Relaxed structures from a DFT study of CH3C(CH2)N adsorbed on Mo(321)

They can include metastable forms and reference structures, such as a clean host or a free molecule. Learned potentials proposed many of the starting structures, and made any amorphous part.

A slab (C3H5Mo66N), relaxed in rev-vdW-DF2 with the first 30 atoms held:
75
Lattice="9.9571 0 0 -1.9914 11.1768 0 0 0 25" pbc="T T F"
Mo 0 0 6
Mo 7.966 1.863 6
Mo 5.974 3.726 6
Mo 3.983 5.588 6
Mo 1.991 7.451 6
Mo 0 9.314 6
Mo 2.987 0.532 6.841
Mo 0.996 2.395 6.841
Mo 8.961 4.258 6.841
Mo 6.97 6.121 6.841
Mo 4.978 7.983 6.841
Mo 2.987 9.846 6.841
Mo 5.974 1.065 7.683
Mo 3.983 2.927 7.683
Mo 1.991 4.79 7.683
Mo 0 6.653 7.683
Mo 7.966 8.516 7.683
Mo 5.974 10.379 7.683
Mo 8.961 1.597 8.525
Mo 6.97 3.46 8.525
Mo 4.978 5.322 8.525
Mo 2.987 7.185 8.525
Mo 0.996 9.048 8.525
Mo -0.996 10.911 8.525
Mo 3.983 0.266 9.366
Mo 1.991 2.129 9.366
Mo 0 3.992 9.366
Mo 7.966 5.854 9.366
Mo 5.974 7.717 9.366
Mo 3.983 9.58 9.366
Mo 6.988 0.79 10.212
Mo 4.988 2.657 10.224
Mo 2.994 4.518 10.188
Mo 1.017 6.38 10.221
Mo -0.974 8.246 10.216
Mo 6.988 10.102 10.216
Mo 0.034 1.304 11.065
Mo 8.003 3.183 11.069
Mo 6.011 5.028 11.073
Mo 4.015 6.89 11.073
Mo 2.024 8.757 11.07
Mo 0.038 10.618 11.072
Mo 3.004 1.864 11.902
Mo 1.018 3.726 11.878
Mo -0.937 5.594 11.885
Mo 7.006 7.414 11.91
Mo 5.011 9.296 11.905
Mo 3.015 11.152 11.915
Mo 6.044 2.334 12.733
Mo 7.997 0.517 12.777
Mo 3.988 4.25 12.784
Mo 2.023 6.088 12.784
Mo 0.023 7.981 12.778
Mo 7.983 9.82 12.765
Mo 1 1.061 13.475
Mo 8.974 2.967 13.461
Mo 6.896 4.778 13.545
Mo 4.929 6.759 13.501
Mo 2.948 8.538 13.493
Mo 0.954 10.406 13.495
Mo -0.042 5.291 14.239
Mo 7.926 7.116 14.218
Mo 5.95 9.036 14.227
Mo 3.948 10.875 14.234
Mo 4.024 1.673 14.28
Mo 1.858 3.445 14.306
N 5.275 3.717 14.397
C 4.924 3.209 15.644
H 3.099 4.326 15.757
C 3.496 3.27 15.937
H 6.9 2.574 16.213
C 5.981 2.962 16.68
H 3.194 2.915 16.931
H 6.233 3.91 17.192
H 5.63 2.248 17.44

A slab (C3H5Mo66N), relaxed in rev-vdW-DF2 with the first 30 atoms held:
75
Lattice="9.9571 0 0 -1.9914 11.1768 0 0 0 25" pbc="T T F"
Mo 0 0 6
Mo 7.966 1.863 6
Mo 5.974 3.726 6
Mo 3.983 5.588 6
Mo 1.991 7.451 6
Mo 0 9.314 6
Mo 2.987 0.532 6.841
Mo 0.996 2.395 6.841
Mo 8.961 4.258 6.841
Mo 6.97 6.121 6.841
Mo 4.978 7.983 6.841
Mo 2.987 9.846 6.841
Mo 5.974 1.065 7.683
Mo 3.983 2.927 7.683
Mo 1.991 4.79 7.683
Mo 0 6.653 7.683
Mo 7.966 8.516 7.683
Mo 5.974 10.379 7.683
Mo 8.961 1.597 8.525
Mo 6.97 3.46 8.525
Mo 4.978 5.322 8.525
Mo 2.987 7.185 8.525
Mo 0.996 9.048 8.525
Mo -0.996 10.911 8.525
Mo 3.983 0.266 9.366
Mo 1.991 2.129 9.366
Mo 0 3.992 9.366
Mo 7.966 5.854 9.366
Mo 5.974 7.717 9.366
Mo 3.983 9.58 9.366
Mo 6.999 0.79 10.213
Mo 5.001 2.646 10.215
Mo 3.01 4.514 10.205
Mo 1.015 6.383 10.216
Mo -0.973 8.244 10.234
Mo 6.99 10.102 10.217
Mo 0.026 10.616 11.046
Mo 0.049 1.3 11.08
Mo 8.006 3.169 11.063
Mo 6.014 5.029 11.064
Mo 4.017 6.905 11.066
Mo 2.024 8.764 11.079
Mo 3.016 1.834 11.909
Mo 1.041 3.704 11.894
Mo -0.962 5.557 11.897
Mo 7.002 7.425 11.907
Mo 5.022 9.303 11.915
Mo 3.03 11.159 11.907
Mo 4.024 4.263 12.748
Mo 8.042 0.526 12.768
Mo 6.012 2.357 12.779
Mo 2.001 6.093 12.765
Mo 0.002 7.968 12.764
Mo 7.997 9.835 12.768
Mo 1.009 1.088 13.489
Mo 8.94 2.961 13.485
Mo 6.93 4.787 13.484
Mo 4.945 6.662 13.485
Mo 2.976 8.428 13.534
Mo 1.049 10.396 13.576
Mo 2.002 3.469 14.241
Mo -0.044 5.272 14.213
Mo 7.939 7.128 14.203
Mo 5.923 9.063 14.229
Mo 3.96 10.858 14.236
Mo 3.929 1.781 14.286
N 2.203 11.169 15.315
C 1.443 8.915 15.355
H 2.495 8.506 15.544
H 0.698 8.186 15.692
C 1.268 10.279 15.81
H 1.957 0.573 16.689
H -0.677 10.081 16.707
C 0.232 10.69 16.814
H 0.624 10.547 17.837

A slab (C3H5Mo66N), relaxed in rev-vdW-DF2 with the first 30 atoms held:
75
Lattice="9.9571 0 0 -1.9914 11.1768 0 0 0 25" pbc="T T F"
Mo 0 0 6
Mo 7.966 1.863 6
Mo 5.974 3.726 6
Mo 3.983 5.588 6
Mo 1.991 7.451 6
Mo 0 9.314 6
Mo 2.987 0.532 6.841
Mo 0.996 2.395 6.841
Mo 8.961 4.258 6.841
Mo 6.97 6.121 6.841
Mo 4.978 7.983 6.841
Mo 2.987 9.846 6.841
Mo 5.974 1.065 7.683
Mo 3.983 2.927 7.683
Mo 1.991 4.79 7.683
Mo 0 6.653 7.683
Mo 7.966 8.516 7.683
Mo 5.974 10.379 7.683
Mo 8.961 1.597 8.525
Mo 6.97 3.46 8.525
Mo 4.978 5.322 8.525
Mo 2.987 7.185 8.525
Mo 0.996 9.048 8.525
Mo -0.996 10.911 8.525
Mo 3.983 0.266 9.366
Mo 1.991 2.129 9.366
Mo 0 3.992 9.366
Mo 7.966 5.854 9.366
Mo 5.974 7.717 9.366
Mo 3.983 9.58 9.366
Mo 6.988 0.793 10.224
Mo 5.002 2.655 10.209
Mo 3.007 4.521 10.209
Mo 1.019 6.385 10.205
Mo -0.991 8.25 10.218
Mo 6.987 10.099 10.21
Mo 0.036 1.295 11.071
Mo 8.005 3.167 11.06
Mo 6.018 5.032 11.065
Mo 4.024 6.902 11.069
Mo 2.024 8.768 11.084
Mo 0.039 10.612 11.088
Mo 3.029 1.822 11.916
Mo 1.044 3.725 11.886
Mo -0.957 5.55 11.885
Mo 6.986 7.424 11.907
Mo 5.005 9.311 11.882
Mo 3.028 11.152 11.892
Mo 7.966 0.514 12.742
Mo 0.03 7.898 12.743
Mo 5.989 2.379 12.78
Mo 4.02 4.247 12.755
Mo 2.034 6.116 12.766
Mo 7.946 9.841 12.825
Mo 0.998 1.18 13.518
Mo 8.945 2.955 13.473
Mo 6.94 4.792 13.486
Mo 4.972 6.687 13.48
Mo 2.979 8.549 13.495
Mo 0.873 10.325 13.602
Mo 3.978 1.574 14.209
Mo 1.989 3.492 14.219
Mo -0.01 5.28 14.233
Mo 8.004 7.102 14.229
Mo 3.935 10.877 14.196
Mo 6.064 9.003 14.349
N -0.957 10.548 14.583
C 8.002 10.147 15.463
H 9.211 0.973 15.793
H -1.195 8.159 15.838
C 7.795 8.764 15.869
C 9.407 0.045 16.352
H 6.478 10.897 16.829
H 7.327 8.632 16.854
H 0.186 0.269 17.149

A slab (C3H5Mo66N), relaxed in rev-vdW-DF2 with the first 30 atoms held:
75
Lattice="9.9571 0 0 -1.9914 11.1768 0 0 0 25" pbc="T T F"
Mo 0 0 6
Mo 7.966 1.863 6
Mo 5.974 3.726 6
Mo 3.983 5.588 6
Mo 1.991 7.451 6
Mo 0 9.314 6
Mo 2.987 0.532 6.841
Mo 0.996 2.395 6.841
Mo 8.961 4.258 6.841
Mo 6.97 6.121 6.841
Mo 4.978 7.983 6.841
Mo 2.987 9.846 6.841
Mo 5.974 1.065 7.683
Mo 3.983 2.927 7.683
Mo 1.991 4.79 7.683
Mo 0 6.653 7.683
Mo 7.966 8.516 7.683
Mo 5.974 10.379 7.683
Mo 8.961 1.597 8.525
Mo 6.97 3.46 8.525
Mo 4.978 5.322 8.525
Mo 2.987 7.185 8.525
Mo 0.996 9.048 8.525
Mo -0.996 10.911 8.525
Mo 3.983 0.266 9.366
Mo 1.991 2.129 9.366
Mo 0 3.992 9.366
Mo 7.966 5.854 9.366
Mo 5.974 7.717 9.366
Mo 3.983 9.58 9.366
Mo 6.984 0.787 10.22
Mo 5.002 2.648 10.221
Mo 3.011 4.509 10.216
Mo 1.018 6.379 10.208
Mo -0.974 8.246 10.216
Mo 6.997 10.11 10.223
Mo 0.023 1.3 11.038
Mo 8.008 3.16 11.078
Mo 6.011 5.026 11.067
Mo 4.026 6.887 11.063
Mo 2.032 8.767 11.06
Mo 0.034 10.62 11.076
Mo 3.004 1.841 11.901
Mo 1.011 3.704 11.907
Mo -0.958 5.571 11.892
Mo 7.007 7.426 11.896
Mo 5.033 9.288 11.903
Mo 3.037 11.165 11.922
Mo 8.012 0.51 12.781
Mo 6.018 2.382 12.786
Mo 4 4.208 12.781
Mo 2.038 6.119 12.75
Mo 0.033 7.962 12.768
Mo 8.023 9.85 12.781
Mo 1.01 1.091 13.546
Mo 8.937 2.961 13.476
Mo 6.926 4.813 13.486
Mo 4.946 6.65 13.485
Mo 2.994 8.508 13.472
Mo 1.028 10.301 13.526
Mo -0.036 5.34 14.228
Mo 7.925 7.157 14.212
Mo 5.981 9.008 14.219
Mo 4.003 10.871 14.229
Mo 3.938 1.503 14.274
Mo 1.885 3.583 14.265
N 1.975 1.786 15.291
H 0.456 10.33 15.54
C 1.298 11.042 15.829
C 2.818 1.185 16.189
H 1.986 10.555 16.53
H 3.293 2.981 17.289
C 3.235 1.895 17.447
H 4.21 1.533 17.804
H 2.492 1.707 18.242

A slab (C3H5Mo66N), relaxed in rev-vdW-DF2 with the first 30 atoms held:
75
Lattice="9.9571 0 0 -1.9914 11.1768 0 0 0 25" pbc="T T F"
Mo 0 0 6
Mo 7.966 1.863 6
Mo 5.974 3.726 6
Mo 3.983 5.588 6
Mo 1.991 7.451 6
Mo 0 9.314 6
Mo 2.987 0.532 6.841
Mo 0.996 2.395 6.841
Mo 8.961 4.258 6.841
Mo 6.97 6.121 6.841
Mo 4.978 7.983 6.841
Mo 2.987 9.846 6.841
Mo 5.974 1.065 7.683
Mo 3.983 2.927 7.683
Mo 1.991 4.79 7.683
Mo 0 6.653 7.683
Mo 7.966 8.516 7.683
Mo 5.974 10.379 7.683
Mo 8.961 1.597 8.525
Mo 6.97 3.46 8.525
Mo 4.978 5.322 8.525
Mo 2.987 7.185 8.525
Mo 0.996 9.048 8.525
Mo -0.996 10.911 8.525
Mo 3.983 0.266 9.366
Mo 1.991 2.129 9.366
Mo 0 3.992 9.366
Mo 7.966 5.854 9.366
Mo 5.974 7.717 9.366
Mo 3.983 9.58 9.366
Mo 6.987 0.786 10.226
Mo 5.004 2.647 10.226
Mo 3.02 4.512 10.213
Mo 1.017 6.377 10.205
Mo -0.975 8.24 10.212
Mo 6.99 10.106 10.219
Mo 0.026 1.296 11.05
Mo 7.995 3.157 11.057
Mo 6.026 5.024 11.076
Mo 4.025 6.893 11.069
Mo 2.034 8.761 11.06
Mo 0.033 10.627 11.068
Mo 3.019 1.856 11.936
Mo 1.009 3.697 11.868
Mo -0.958 5.566 11.908
Mo 7.009 7.423 11.897
Mo 5.02 9.289 11.909
Mo 3.035 11.166 11.918
Mo 8.019 0.526 12.787
Mo 6.029 2.373 12.787
Mo 4.063 4.234 12.772
Mo 2.024 6.103 12.753
Mo 0.027 7.96 12.758
Mo 7.991 9.831 12.774
Mo 0.999 1.004 13.54
Mo 9.028 2.94 13.515
Mo 6.966 4.827 13.49
Mo 4.954 6.664 13.489
Mo 2.96 8.527 13.485
Mo 0.992 10.324 13.467
Mo 1.937 3.58 14.219
Mo 7.944 7.162 14.227
Mo 5.955 9.006 14.217
Mo 3.952 10.888 14.222
Mo 3.862 1.504 14.279
Mo -0.017 5.388 14.256
N 1.959 1.716 15.291
H 9.289 2.516 15.569
C 0.151 3.294 15.757
C 1.434 2.674 16.141
H -0.229 4.021 16.497
H 3.204 2.865 17.354
C 2.117 3.003 17.439
H 1.912 4.038 17.749
H 1.75 2.332 18.236
